Relaxed surfaces of DyBi2O4I (P4/mmm)

Miller indices refer to the conventional cell with roughly a = 3.9 Å, c = 9.7 Å. A slab's termination, or an adsorbate's site, needn't be the most stable one. Unless it was free, the lattice is the bulk crystal's, which may come from another functional.

A (001) slab (8 Bi, 4 Dy, 4 I and 16 O atoms), relaxed in r2SCAN:
32
Lattice="5.5257 0 0 0 5.5257 0 0 0 34.6935" pbc="T T F"
I 0 0 7.844
Bi 2.763 0 10.05
Bi 0 2.763 10.05
O 1.394 1.394 11.146
O 4.132 1.394 11.146
O 1.394 4.132 11.146
O 4.132 4.132 11.146
Dy 0 0 12.505
Dy 2.763 2.763 12.523
O 1.379 1.379 13.882
O 4.147 1.379 13.882
O 1.379 4.147 13.882
O 4.147 4.147 13.882
Bi 2.763 0 14.974
Bi 0 2.763 14.974
I 2.763 2.763 17.339
I 0 0 17.354
Bi 2.763 0 19.72
Bi 0 2.763 19.72
O 1.384 1.384 20.812
O 4.141 1.384 20.812
O 1.384 4.141 20.812
O 4.141 4.141 20.812
Dy 0 0 22.171
Dy 2.763 2.763 22.188
O 1.369 1.369 23.548
O 4.156 1.369 23.548
O 1.369 4.156 23.548
O 4.156 4.156 23.548
Bi 2.763 0 24.644
Bi 0 2.763 24.644
I 2.763 2.763 26.85

A (001) slab (4 Bi, 2 Dy, 2 I and 8 O atoms), relaxed in r2SCAN with the first 6 atoms held:
16
Lattice="3.9073 0 0 0 3.9073 0 0 0 32.3156" pbc="T T F"
Bi 1.954 1.954 12.591
I 0 0 14.969
Bi 1.954 1.954 17.347
O 1.954 0 18.439
O 0 1.954 18.439
Dy 0 0 19.807
Bi 1.954 1.954 7.711
O 1.954 0 8.717
O 0 1.954 8.717
Dy 0 0 10.167
O 1.954 0 11.461
O 0 1.954 11.461
O 1.954 0 21.12
O 0 1.954 21.12
Bi 1.954 1.954 22.252
I 0 0 24.543
